Relaxed surfaces of Ag2YZn2As3O12 (I41/acd)

Miller indices refer to the conventional cell with roughly a = 12.3 Å, c = 12.3 Å. A slab's termination, or an adsorbate's site, needn't be the most stable one. Unless it was free, the lattice is the bulk crystal's, which may come from another functional.

A (110) slab (16 Ag, 24 As, 96 O, 8 Y and 16 Zn atoms), relaxed in r2SCAN with the first 106 atoms held:
160
Lattice="10.7764 0 0 -3.6602 10.1358 0 0 0 35.1452" pbc="T T F"
As 9.92 0.602 11.915
O 3.462 1.869 11.881
O -1.734 8.267 11.881
As 2.585 9.534 11.915
Ag -0.855 4.383 12.06
Ag 2.583 5.753 12.06
O 6.096 2.77 12.628
O 6.409 7.366 12.628
O 1.421 3.591 12.688
O 0.307 6.545 12.688
Y 2.694 0 13.073
As 4.473 2.534 13.073
Y 6.252 5.068 13.073
As -2.745 7.602 13.073
O 6.504 0.022 13.459
O 4.144 4.14 13.519
O 8.36 5.995 13.519
O 6 10.113 13.459
Ag 8.142 1.849 14.087
Ag 4.362 8.287 14.087
As 0.922 3.136 14.231
As 0.806 7 14.231
O 4.191 1.357 14.266
O -2.463 8.779 14.266
O -0.72 3.483 14.378
O 2.448 6.653 14.378
O 1.282 1.462 14.455
O 0.446 8.674 14.455
O 7.161 3.958 15.069
O 5.343 6.177 15.069
Zn 0 0 15.278
Zn 5.388 0 15.278
Zn -1.83 5.068 15.278
Zn 3.558 5.068 15.278
O 1.773 3.958 15.488
O -0.045 6.177 15.488
O 6.671 1.462 16.101
O 5.834 8.674 16.101
O 4.668 3.483 16.179
O 7.836 6.653 16.179
O 9.579 1.357 16.291
As 6.31 3.136 16.325
As 6.194 7 16.325
O 2.925 8.779 16.291
Ag 2.754 1.849 16.47
Ag -1.026 8.287 16.47
O -1.244 4.14 17.037
O 2.972 5.995 17.037
O 1.116 0.022 17.098
O 0.612 10.113 17.098
Y 8.082 0 17.483
As -0.915 2.534 17.483
Y 0.864 5.068 17.483
As 2.643 7.602 17.483
O 0.708 2.77 17.929
O 6.809 3.591 17.869
O 5.695 6.545 17.869
O 1.02 7.366 17.929
Ag 4.533 4.383 18.496
Ag 7.971 5.753 18.496
As 4.531 0.602 18.641
As -2.803 9.534 18.641
O 8.85 1.869 18.675
O 3.655 8.267 18.675
O 3.647 2.028 18.788
O -1.919 8.107 18.788
O 6.228 0.831 18.865
O 6.277 9.305 18.865
O 2.216 4.589 19.479
O -0.488 5.546 19.479
Zn 1.779 2.534 19.688
Zn 7.167 2.534 19.688
Zn -0.051 7.602 19.688
Zn 5.337 7.602 19.688
O 1.342 0.478 19.898
O 0.386 9.657 19.898
O 8.107 4.237 20.511
O 4.398 5.899 20.511
O -0.089 3.039 20.589
O 1.817 7.096 20.589
O 5.485 3.199 20.701
As -0.973 4.466 20.735
As 2.701 5.669 20.735
O 7.02 6.937 20.701
Ag 9.801 0.685 20.88
Ag 2.703 9.451 20.88
O 2.85 2.298 21.447
O -1.122 7.838 21.447
O 7.525 1.477 21.507
O 4.979 8.659 21.507
Y 2.694 0 21.893
As 4.473 2.534 21.893
Y 6.252 5.068 21.893
As -2.745 7.602 21.893
O 4.802 0.927 22.339
O 2.442 5.045 22.279
O -0.714 5.09 22.279
O -3.074 9.208 22.339
Ag 0.804 3.219 22.906
Ag 0.924 6.917 22.906
As 8.024 1.932 23.051
O 4.755 3.711 23.085
O 7.749 6.424 23.085
As 4.48 8.203 23.051
O 9.666 1.585 23.197
O 2.838 8.551 23.197
O 8.468 4.637 8.414
O 4.037 5.499 8.414
Ag 6.699 3.532 8.587
Ag 5.805 6.604 8.587
O 4.957 3.094 9.66
O 7.547 7.041 9.66
As 4.086 4.541 9.795
As 8.418 5.595 9.795
O 2.48 4.132 10.191
O -0.752 6.004 10.191
O 6.648 0.533 10.75
O 5.856 9.603 10.75
Zn 7.23 2.36 11.007
Zn 5.274 7.776 11.007
Zn 1.789 2.579 11.068
O 7.696 4.604 11.085
O 4.808 5.532 11.085
Zn -0.061 7.556 11.068
O 0.842 0.956 11.696
O 9.091 2.072 11.676
O 3.413 8.063 11.676
O 0.886 9.179 11.696
O 7.664 3.605 23.251
O 4.84 6.531 23.251
O 1.833 1.202 23.923
Zn -1.805 5.001 23.934
Zn 3.533 5.134 23.934
O -0.105 8.934 23.923
Zn 5.344 0.002 24.125
Zn -3.616 10.134 24.125
O 7.159 1.08 24.26
O 5.346 9.056 24.26
O 4.365 1.591 25.014
O 2.405 3.702 25.01
O -0.677 6.434 25.01
O -2.637 8.545 25.014
As 2.743 1.989 25.181
O -0.837 3.733 25.168
O 2.565 6.403 25.168
As -1.015 8.147 25.181
O 10.273 0.943 25.941
O 2.232 9.193 25.941
Y 8.082 0 25.987
Y 0.864 5.068 26.187
As 9.802 2.561 26.442
As 2.703 7.575 26.442
O 2.313 1.619 26.753
O -0.585 8.517 26.753
O 8.261 2.111 26.928
O 4.243 8.025 26.928
Ag 4.27 0.304 27.193
Ag -2.542 9.832 27.193
O 0.05 3.375 27.496
O 1.678 6.761 27.496

A (110) slab (16 Ag, 24 As, 96 O, 8 Y and 16 Zn atoms), relaxed in r2SCAN with the first 84 atoms held:
160
Lattice="10.7764 0 0 -3.6602 10.1358 0 0 0 32.9395" pbc="T T F"
Zn 1.779 2.534 12.06
Zn 7.167 2.534 12.06
Zn -0.051 7.602 12.06
Zn 5.337 7.602 12.06
O 1.342 0.478 12.269
O 0.386 9.657 12.269
O 8.107 4.237 12.883
O 4.398 5.899 12.883
O -0.089 3.039 12.96
O 1.817 7.096 12.96
O 5.485 3.199 13.072
As -0.973 4.466 13.107
As 2.701 5.669 13.107
O 7.02 6.937 13.072
Ag 9.801 0.685 13.251
Ag 2.703 9.451 13.251
O 2.85 2.298 13.819
O -1.122 7.838 13.819
O 7.525 1.477 13.879
O 4.979 8.659 13.879
Y 2.694 0 14.265
As 4.473 2.534 14.265
Y 6.252 5.068 14.265
As -2.745 7.602 14.265
O 4.802 0.927 14.71
O 2.442 5.045 14.65
O -0.714 5.09 14.65
O -3.074 9.208 14.71
Ag 0.804 3.219 15.278
Ag 0.924 6.917 15.278
As 8.024 1.932 15.423
As 4.48 8.203 15.423
O 4.755 3.711 15.457
O 7.749 6.424 15.457
O 9.666 1.585 15.569
O 7.664 3.606 15.646
O 4.841 6.53 15.646
O 2.838 8.551 15.569
O 1.785 1.109 16.26
O -0.057 9.026 16.26
Zn 0 0 16.47
Zn 5.388 0 16.47
Zn -1.83 5.068 16.47
Zn 3.558 5.068 16.47
O 7.173 1.109 16.679
O 5.331 9.026 16.679
O 2.276 3.606 17.293
O -0.548 6.53 17.293
O 4.278 1.585 17.37
O -2.55 8.551 17.37
As 2.636 1.932 17.517
O -0.633 3.711 17.482
O 2.361 6.424 17.482
As -0.908 8.203 17.517
Ag 6.192 3.219 17.661
Ag 6.312 6.917 17.661
O 10.19 0.927 18.229
O 2.314 9.208 18.229
O 7.83 5.045 18.289
O 4.674 5.09 18.289
Y 8.082 0 18.675
As -0.915 2.534 18.675
Y 0.864 5.068 18.675
As 2.643 7.602 18.675
O 2.137 1.477 19.06
O 8.239 2.298 19.12
O 4.266 7.838 19.12
O -0.409 8.659 19.06
Ag 4.413 0.685 19.688
Ag -2.685 9.451 19.688
As 4.415 4.466 19.833
As 8.09 5.669 19.833
O 0.097 3.199 19.867
O 1.631 6.937 19.867
O 5.299 3.039 19.979
O 7.205 7.096 19.979
O 2.719 4.237 20.056
O -0.991 5.899 20.056
O 6.73 0.478 20.67
O 5.774 9.657 20.67
Zn 1.779 2.534 20.88
Zn 7.167 2.534 20.88
Zn -0.051 7.602 20.88
Zn 5.337 7.602 20.88
O 6.776 5.947 7.841
Zn 5.37 0.305 8.202
O 4.446 2.083 8.174
Zn 8.608 5.839 8.169
O -0.435 6.292 8.252
O 2.986 8.906 8.291
O 6.965 1.446 8.399
O 5.89 8.538 8.375
O 9.856 1.414 8.538
As 6.067 2.968 8.475
O 4.103 6.478 8.656
Ag -0.915 8.326 8.716
O 2.469 4.109 8.825
As 5.832 6.95 8.818
Ag 2.37 2.126 8.992
O -1.391 4.097 9.344
As 3.058 7.673 9.436
Y 8.399 0.025 9.479
O 1.617 0.065 9.459
Y 0.737 5.065 9.733
O 0.73 9.774 9.69
As 9.807 2.522 9.767
O 1.666 7.015 9.993
O 6.239 3.447 10.128
O 0.66 2.763 10.3
Ag 4.185 4.375 10.39
O 6.081 6.555 10.436
O 3.942 8.35 10.715
Ag 8.05 5.658 10.818
O 8.779 1.858 10.944
As -2.623 9.573 10.936
O 6.464 9.389 11.023
As 4.571 0.596 11.068
O 3.612 1.97 11.126
O -1.828 8.083 11.121
O 6.237 0.845 11.301
O -0.517 5.562 11.837
O 2.217 4.581 11.871
O 7.606 4.581 21.068
O 4.871 5.562 21.103
O 0.849 0.845 21.639
O 9.001 1.97 21.814
O 3.56 8.083 21.819
As 9.959 0.596 21.872
O 1.075 9.389 21.917
O 3.391 1.858 21.996
As 2.765 9.573 22.004
Ag 2.662 5.658 22.121
O -1.446 8.35 22.224
Ag -1.203 4.375 22.55
O 0.693 6.555 22.504
O 6.048 2.763 22.639
O 0.851 3.447 22.812
O 7.054 7.015 22.947
As 4.419 2.522 23.173
Y 6.126 5.065 23.207
O 6.118 9.774 23.25
Y 3.011 0.025 23.46
O 7.005 0.065 23.481
As -2.33 7.673 23.503
O 3.997 4.097 23.596
Ag 7.758 2.126 23.947
O 7.858 4.109 24.115
As 0.444 6.95 24.122
Ag 4.473 8.326 24.224
O -1.285 6.478 24.284
O 4.468 1.414 24.401
O 1.577 1.446 24.54
As 0.679 2.968 24.464
O 0.502 8.538 24.564
O -2.402 8.906 24.649
Zn -0.018 0.305 24.737
O 4.953 6.292 24.687
O 9.834 2.083 24.766
Zn 3.22 5.839 24.77
O 1.388 5.947 25.098

A (100) slab (16 Ag, 24 As, 96 O, 8 Y and 16 Zn atoms), relaxed in r2SCAN with the first 60 atoms held:
160
Lattice="12.3845 0 0 0 12.473 0 0 0 27.4507" pbc="T T F"
Ag 6.192 1.433 11.926
As 0 1.638 11.926
Zn 3.096 3.118 11.926
Zn 9.288 3.118 11.926
As 6.192 4.599 11.926
Ag 0 4.803 11.926
Ag 6.192 7.67 11.926
As 0 7.874 11.926
Zn 3.096 9.355 11.926
Zn 9.288 9.355 11.926
As 6.192 10.835 11.926
Ag 0 11.04 11.926
O 8.629 1.195 12.576
O 2.436 5.041 12.576
O 3.756 7.432 12.576
O 9.948 11.278 12.576
O 11.222 2.684 12.657
O 5.03 3.552 12.657
O 1.163 8.921 12.657
O 7.355 9.789 12.657
O 0.66 0.65 13.121
O 6.852 5.587 13.121
O 11.725 6.886 13.121
O 5.533 11.823 13.121
Ag 3.096 0 13.36
Ag 9.288 6.237 13.36
As 9.288 0 13.564
As 3.096 6.237 13.564
O 2.674 2.59 13.887
O 8.866 3.646 13.887
O 9.711 8.827 13.887
O 3.518 9.883 13.887
O 6.614 1.96 14.517
O 0.422 4.276 14.517
O 5.77 8.197 14.517
O 11.962 10.513 14.517
O 10.451 0.73 14.611
O 4.259 5.506 14.611
O 1.934 6.967 14.611
O 8.126 11.743 14.611
Zn 0 0 15.045
Zn 6.192 0 15.045
As 1.548 3.118 15.045
Y 4.644 3.118 15.045
As 7.74 3.118 15.045
Y 10.836 3.118 15.045
Zn 0 6.237 15.045
Zn 6.192 6.237 15.045
Y 1.548 9.355 15.045
As 4.644 9.355 15.045
Y 7.74 9.355 15.045
As 10.836 9.355 15.045
O 4.259 0.73 15.479
O 10.451 5.506 15.479
O 8.126 6.967 15.479
O 1.934 11.743 15.479
O 0.422 1.96 15.573
O 6.614 4.276 15.573
O 11.962 8.197 15.573
O 5.77 10.513 15.573
O 3.383 2.944 7.48
O 9.575 3.292 7.48
O 9.001 9.181 7.48
O 2.809 9.529 7.48
O 12.013 1.879 8.242
O 5.821 4.358 8.242
O 0.371 8.115 8.242
O 6.563 10.594 8.242
As 10.791 3.029 8.588
As 4.598 3.208 8.588
As 1.594 9.265 8.588
As 7.786 9.444 8.588
O 7.995 0.877 8.915
O 5.699 1.925 8.851
Y 1.58 3.136 8.871
Y 7.772 3.101 8.871
O 11.892 4.311 8.851
O 1.802 5.36 8.915
O 4.39 7.113 8.915
O 6.685 8.162 8.851
Y 4.612 9.337 8.871
Y 10.805 9.372 8.871
O 0.493 10.548 8.851
O 10.582 11.596 8.915
Zn 12.341 0.027 9.012
Zn 6.149 6.21 9.012
Zn 0.043 6.263 9.012
Zn 6.236 12.446 9.012
O 1.903 0.732 9.309
O 8.095 5.505 9.309
O 10.481 6.968 9.309
O 4.289 11.741 9.309
O 9.828 2.692 9.973
O 3.636 3.544 9.973
O 2.556 8.929 9.973
O 8.748 9.781 9.973
Ag 9.288 0 10.206
Ag 3.096 6.237 10.206
As 3.096 0 10.284
As 9.288 6.237 10.284
O 11.652 0.623 10.824
O 5.46 5.614 10.824
O 0.733 6.859 10.824
O 6.925 11.85 10.824
O 1.134 2.714 11.202
O 7.326 3.522 11.202
O 11.251 8.951 11.202
O 5.058 9.759 11.202
O 3.766 1.166 11.335
O 9.958 5.07 11.335
O 8.618 7.403 11.335
O 2.426 11.307 11.335
O 8.838 2.495 16.164
O 2.645 3.741 16.164
O 3.547 8.732 16.164
O 9.739 9.978 16.164
As 3.096 0 16.52
As 9.288 6.237 16.52
Ag 9.288 0 16.766
Ag 3.096 6.237 16.766
O 6.656 0.642 17.114
O 0.464 5.594 17.114
O 5.729 6.879 17.114
O 11.921 11.831 17.114
O 4.834 2.805 17.408
O 11.026 3.431 17.408
O 7.55 9.042 17.408
O 1.358 9.668 17.408
O 2.41 1.188 17.5
O 8.602 5.048 17.5
O 9.974 7.425 17.5
O 3.782 11.285 17.5
Zn 2.848 3.137 18.059
Zn 9.04 3.099 18.059
Zn 3.345 9.336 18.059
Zn 9.537 9.374 18.059
As 5.966 1.76 18.21
As 12.159 4.477 18.21
As 6.418 7.996 18.21
As 0.226 10.713 18.21
Ag 12.354 1.32 18.329
Ag 6.162 4.916 18.329
Ag 0.03 7.557 18.329
Ag 6.223 11.153 18.329
O 7.182 2.833 18.765
O 0.99 3.404 18.765
O 5.202 9.069 18.765
O 11.395 9.64 18.765
O 9.682 1.276 18.888
O 3.489 4.961 18.888
O 2.703 7.512 18.888
O 8.895 11.197 18.888
O 5.202 0.947 19.459
O 11.394 5.289 19.459
O 7.183 7.184 19.459
O 0.991 11.526 19.459
Ag 3.096 0 19.62
Ag 9.288 6.237 19.62
As 9.288 0 19.923
As 3.096 6.237 19.923

A (101) slab (16 Ag, 24 As, 96 O, 8 Y and 16 Zn atoms), relaxed in r2SCAN with the first 80 atoms held:
160
Lattice="10.7764 0 0 3.5581 10.1721 0 0 0 32.2772" pbc="T T F"
O 7.804 3.135 12.044
Zn 0.051 0.036 12.117
Zn 5.439 0.036 12.117
O 5.081 2.14 12.106
Zn 1.83 5.122 12.117
Zn 7.218 5.122 12.117
O 9.355 8.104 12.127
O 6.632 7.11 12.189
O 9.756 1.679 12.788
O 1.919 0.565 13.003
O 2.94 3.552 13.042
O 10.822 4.388 12.974
Ag 11.631 8.254 13.126
O 7.122 0.583 13.198
As 8.133 1.948 13.215
O 5.433 4.751 13.183
Y 4.524 7.034 13.215
As 4.582 3.252 13.27
O 2.416 6.186 13.797
O 3.172 9.003 13.794
O 8.328 5.113 13.94
O 8.058 10.074 14.003
Ag 1.026 2.486 14.314
As 9.971 5.067 14.314
Ag 8.194 7.572 14.314
As 6.362 10.153 14.314
O 5.877 8.526 14.624
O 10.47 6.633 14.687
O 7.851 2.395 14.83
O 4.943 2.612 14.833
Y 6.354 0.686 15.412
As 2.745 5.772 15.412
O 4.368 6.276 15.429
O 11.767 9.246 15.444
As 13.463 9.554 15.357
Ag 6.415 4.552 15.501
O 2.544 1.009 15.624
O 10.165 1.031 15.585
O 10.331 4.04 15.653
O 2.463 4.151 15.839
O 9.145 8.893 16.438
Zn 3.66 2.597 16.511
Zn 9.048 2.597 16.511
O 7.307 6.651 16.5
Zn 5.439 7.683 16.511
Zn 10.827 7.683 16.511
O 3.571 8.716 16.521
O 12.51 6.474 16.583
O 4.857 1.044 17.182
O 7.766 1.155 17.368
O 4.776 4.186 17.398
O 7.932 4.164 17.437
Ag 0.906 0.643 17.52
Y 11.743 4.509 17.609
O 9.888 6.121 17.577
O 6.511 9.091 17.592
As 8.133 9.595 17.609
As 8.192 5.813 17.665
O 2.378 2.583 18.189
O 10.246 2.8 18.191
O 11.185 8.734 18.334
O 5.002 6.841 18.397
As 8.126 0.128 18.708
Ag 6.294 2.709 18.708
As 4.517 5.214 18.708
Ag 13.461 7.795 18.708
O 2.821 5.293 19.018
O 9.769 0.081 19.082
O 7.707 6.364 19.227
O 8.462 9.181 19.224
O 1.887 0.444 19.839
As 2.738 1.943 19.751
As 9.964 3.247 19.806
O 10.975 4.612 19.823
Y 6.354 8.333 19.806
Ag 10.024 7.113 19.895
O 7.275 0.807 20.047
O 4.38 1.643 19.979
O 5.401 4.63 20.018
O 8.341 3.515 20.233
O 7.983 3.422 6.791
Ag 6.365 2.196 7.046
O 4.717 1.091 7.552
O 10.829 1.351 7.551
Zn 9.351 2.51 7.583
O 1.978 3.536 7.704
Zn 3.433 2.379 8.061
O 12.08 6.057 8.273
O 11.456 9.561 8.378
Ag 7.243 4.405 8.515
O 4.323 5.803 8.517
Zn 4.831 7.566 8.572
Zn 11.297 7.694 8.573
O 3.792 9.101 8.636
O 2.453 0.579 8.714
O 10.197 4.003 8.738
As 0.761 0.547 8.817
As 11.843 4.45 8.751
Y 8.207 9.72 8.936
O 9.499 7.677 9.409
O 6.554 7.925 9.407
O 8.554 1.835 9.548
O 4.032 3.387 9.713
As 7.942 0.29 9.835
As 4.562 4.942 9.971
Ag 13.371 7.695 10.239
O 6.286 0.332 10.273
O 6.214 5.032 10.324
O 11.172 1.191 10.377
O 12.069 4.093 10.434
Y 9.877 3.257 10.933
O 8.964 5.485 11.039
As 9.777 6.968 10.963
O 12.419 9.674 11.021
Ag 2.71 1.966 11.136
O 11.446 6.695 11.134
As 6.337 8.33 11.052
O 7.311 9.705 11.087
O 3.696 5.814 11.213
O 4.685 8.575 11.42
Zn 5.406 0.207 20.823
O 4.262 8.202 20.824
Zn 0.15 0.081 20.858
O 2.26 3.04 20.934
Zn 1.881 5.084 20.874
O 12.116 7.23 20.922
O 10.306 2.068 20.978
Zn 7.289 5.146 20.954
O 6.261 6.767 21.573
O 7.296 9.478 21.682
O 9.157 5.747 21.81
O 12.77 9.841 21.85
O 3.539 5.702 21.86
As 4.647 7.021 21.995
Y 8.23 2.073 22.151
Ag 4.404 3.049 22.216
As 12.077 8.332 22.171
O 10.405 8.756 22.446
O 6.088 1.048 22.538
O 6.763 3.863 22.596
O 1.214 0.013 22.691
O 11.752 4.974 22.866
Ag 1.131 2.459 23.138
As 10.001 5.119 23.124
As 6.451 10.038 23.088
O 9.596 3.473 23.355
O 3.275 1.435 23.538
O 4.393 7.349 23.609
O 12.565 7.749 23.667
As 10.206 10.071 23.678
Y 2.835 5.788 23.955
O 8.085 0.659 24.123
O 4.614 4.54 24.238
Ag 13.901 9.878 24.19
As 6.344 4.336 24.265
O 6.606 8.865 24.292
O 9.876 6.164 24.44
Ag 8.192 7.51 24.355
O 7.156 5.77 24.67
O 9.273 9.361 24.824

A (001) slab (16 Ag, 24 As, 96 O, 8 Y and 16 Zn atoms), relaxed in r2SCAN with the first 68 atoms held:
160
Lattice="12.473 0 0 0 12.473 0 0 0 28.4248" pbc="T T F"
Zn 0 0 11.909
Zn 6.237 0 11.909
Ag 9.355 1.433 11.909
As 3.118 1.638 11.909
As 9.355 4.599 11.909
Ag 3.118 4.803 11.909
Zn 0 6.237 11.909
Zn 6.237 6.237 11.909
Ag 9.355 7.67 11.909
As 3.118 7.874 11.909
As 9.355 10.835 11.909
Ag 3.118 11.04 11.909
O 6.765 1.96 12.331
O 5.708 4.276 12.331
O 11.945 8.197 12.331
O 0.528 10.513 12.331
O 4.313 0.65 12.568
O 8.16 5.587 12.568
O 1.923 6.886 12.568
O 10.55 11.823 12.568
O 2.388 2.684 13.071
O 10.085 3.552 13.071
O 3.849 8.921 13.071
O 8.624 9.789 13.071
Y 0 3.118 13.457
As 6.237 3.118 13.457
As 0 9.355 13.457
Y 6.237 9.355 13.457
O 0.434 0.73 13.842
O 12.039 5.506 13.842
O 5.802 6.967 13.842
O 6.671 11.743 13.842
O 8.705 1.195 14.345
O 3.768 5.041 14.345
O 10.004 7.432 14.345
O 2.469 11.278 14.345
O 5.078 2.59 14.583
O 7.395 3.646 14.583
O 1.158 8.827 14.583
O 11.315 9.883 14.583
As 1.481 0 15.005
Ag 4.551 0 15.005
As 7.717 0 15.005
Ag 10.788 0 15.005
Zn 3.118 3.118 15.005
Zn 9.355 3.118 15.005
Ag 1.685 6.237 15.005
As 4.756 6.237 15.005
Ag 7.922 6.237 15.005
As 10.992 6.237 15.005
Zn 3.118 9.355 15.005
Zn 9.355 9.355 15.005
O 11.315 2.59 15.427
O 1.158 3.646 15.427
O 7.395 8.827 15.427
O 5.078 9.883 15.427
O 2.469 1.195 15.664
O 10.004 5.041 15.664
O 3.768 7.432 15.664
O 8.705 11.278 15.664
O 6.671 0.73 16.167
O 5.802 5.506 16.167
O 12.039 6.967 16.167
O 0.434 11.743 16.167
As 0 3.118 16.553
Y 6.237 3.118 16.553
Y 0 9.355 16.553
As 6.237 9.355 16.553
O 6.095 0.32 7.098
O 6.378 5.917 7.098
O 0.142 6.556 7.098
O 12.331 12.153 7.098
Ag 8.109 0.11 7.708
Ag 4.364 6.127 7.708
Ag 10.6 6.346 7.708
Ag 1.873 12.363 7.708
O 4.867 2.634 8.342
O 7.606 3.603 8.342
O 1.37 8.87 8.342
O 11.103 9.839 8.342
As 5.261 0.938 8.384
As 7.212 5.298 8.384
As 0.975 7.175 8.384
As 11.498 11.535 8.384
O 3.689 0.342 8.673
O 8.784 5.894 8.673
O 2.548 6.579 8.673
O 9.925 12.131 8.673
Zn 3.017 2.315 9.04
Zn 9.456 3.921 9.04
Zn 3.22 8.552 9.04
Zn 9.253 10.158 9.04
O 1.225 2.737 9.172
O 11.248 3.5 9.172
O 5.012 8.973 9.172
O 7.461 9.736 9.172
O 6.158 0.882 9.851
O 6.315 5.355 9.851
O 0.078 7.118 9.851
O 12.395 11.591 9.851
As 0 3.118 10.243
As 6.237 9.355 10.243
Y 6.237 3.118 10.319
Y 0 9.355 10.319
O 3.864 2.718 10.812
O 8.609 3.518 10.812
O 2.372 8.955 10.812
O 10.101 9.755 10.812
O 1.966 0.644 11.209
O 10.507 5.593 11.209
O 4.27 6.88 11.209
O 8.203 11.829 11.209
O 11.963 1.946 11.413
O 0.51 4.29 11.413
O 6.747 8.183 11.413
O 5.726 10.527 11.413
O 8.788 2.503 17.137
O 3.685 3.734 17.137
O 9.921 8.739 17.137
O 2.552 9.97 17.137
O 10.758 0.424 17.483
O 1.715 5.813 17.483
O 7.952 6.66 17.483
O 4.521 12.049 17.483
O 0.563 1.985 17.715
O 11.91 4.251 17.715
O 5.673 8.222 17.715
O 6.8 10.488 17.715
Zn 6.522 0.053 17.987
Zn 5.951 6.183 17.987
Zn 12.187 6.29 17.987
Zn 0.286 12.42 17.987
As 9.555 1.38 18.187
As 2.918 4.857 18.187
As 9.154 7.616 18.187
As 3.319 11.093 18.187
O 6.014 1.88 18.451
O 6.459 4.356 18.451
O 0.222 8.117 18.451
O 12.251 10.593 18.451
O 8.419 0.258 18.819
O 4.054 5.979 18.819
O 10.29 6.494 18.819
O 2.183 12.215 18.819
Ag 3.461 1.683 19.138
Ag 9.012 4.553 19.138
Ag 2.775 7.92 19.138
Ag 9.698 10.79 19.138
O 10.473 2.261 19.375
O 2 3.976 19.375
O 8.237 8.497 19.375
O 4.236 10.212 19.375
Y 0 3.118 19.491
Y 6.237 9.355 19.491
As 6.237 3.118 19.682
As 0 9.355 19.682
O 4.774 3.114 20.454
O 7.699 3.122 20.454
O 1.462 9.351 20.454
O 11.011 9.359 20.454
